Relaxed crystal structures

Pd2Al3 (P-3m1), relaxed in r2SCAN+rVV10:
{"group": "P-3m1", "cell": {"a": 4.209, "c": 5.148}, "sites": [["Al", "1a", 0, 0, 0], ["Al", "2d", "1/3", "2/3", 0.6457], ["Pd", "2d", "1/3", "2/3", 0.157]]}

Mn3Pd2 (C2/m), relaxed in r2SCAN+rVV10:
{"group": "C2/m", "cell": {"a": 14.217, "b": 3.704, "c": 2.805, "beta": 100.99}, "sites": [["Mn", "2a", 0, 0, 0], ["Mn", "4i", 0.1976, 0, 0.1732], ["Pd", "4i", 0.3985, 0, 0.4049]]}

Mn3Pd2 (P2/m), relaxed in r2SCAN+rVV10:
{"group": "P2/m", "cell": {"a": 2.824, "b": 3.624, "c": 14.135, "beta": 90.46}, "sites": [["Mn", "1a", 0, 0, 0], ["Mn", "1h", 0.5, 0.5, 0.5], ["Mn", "2m", 0.0105, 0, 0.2008], ["Mn", "2m", 0.0316, 0, 0.4], ["Pd", "2n", 0.4819, 0.5, 0.6989], ["Pd", "2n", 0.4959, 0.5, 0.8998]]}

Li3Pd2 (I4/mmm), relaxed in r2SCAN+D4:
{"group": "I4/mmm", "cell": {"a": 3.007, "c": 14.781}, "sites": [["Li", "2a", 0, 0, 0], ["Li", "4e", 0, 0, 0.1935], ["Pd", "4e", 0, 0, 0.3991]]}

Pd2Cd3 (Immm), relaxed in r2SCAN+rVV10:
{"group": "Immm", "cell": {"a": 3.103, "b": 3.545, "c": 15.767}, "sites": [["Cd", "2a", 0, 0, 0], ["Cd", "4i", 0, 0, 0.1931], ["Pd", "4i", 0, 0, 0.4024]]}

Mn3Pd2 (Pmmm), relaxed in r2SCAN+rVV10:
{"group": "Pmmm", "cell": {"a": 2.913, "b": 3.534, "c": 14.168}, "sites": [["Pd", "1a", 0, 0, 0], ["Mn", "2t", 0.5, 0.5, 0.0993], ["Mn", "2q", 0, 0, 0.1975], ["Pd", "2t", 0.5, 0.5, 0.2963], ["Mn", "2q", 0, 0, 0.3985], ["Pd", "1h", 0.5, 0.5, 0.5]]}

Pd2Ag3 (Immm), relaxed in r2SCAN+rVV10:
{"group": "Immm", "cell": {"a": 2.823, "b": 4.002, "c": 14.102}, "sites": [["Ag", "2a", 0, 0, 0], ["Ag", "4i", 0, 0, 0.3968], ["Pd", "4i", 0, 0, 0.2007]]}

Mn3Pd2 (Cmcm), relaxed in r2SCAN+rVV10:
{"group": "Cmcm", "cell": {"a": 13.845, "b": 4.663, "c": 4.522}, "sites": [["Mn", "4c", 0, 0.3178, 0.25], ["Mn", "8g", 0.1965, 0.3233, 0.25], ["Pd", "8g", 0.3975, 0.3205, 0.25]]}

Pd2Cd3 (P4132), relaxed in r2SCAN+rVV10:
{"group": "P4_132", "cell": {"a": 7.079}, "sites": [["Pd", "8c", 0.0509, 0.0509, 0.0509], ["Cd", "12d", 0.125, 0.1952, 0.4452]]}

Pd2Cd3 (P2/m), relaxed in r2SCAN+rVV10:
{"group": "P2/m", "cell": {"a": 7.857, "b": 3.077, "c": 7.245, "beta": 96.4}, "sites": [["Cd", "1a", 0, 0, 0], ["Cd", "1h", 0.5, 0.5, 0.5], ["Cd", "2n", 0.3257, 0.5, 0.0892], ["Cd", "2n", 0.8926, 0.5, 0.3276], ["Pd", "2m", 0.3903, 0, 0.7825], ["Pd", "2m", 0.2003, 0, 0.3668]]}

Pd2Cd3 (C2/m), relaxed in r2SCAN+rVV10:
{"group": "I2/m", "cell": {"a": 7.134, "b": 3, "c": 8.422, "beta": 105.97}, "sites": [["Cd", "2a", 0, 0, 0], ["Cd", "4i", 0.1931, 0, 0.5955], ["Pd", "4i", 0.4052, 0, 0.2037]]}
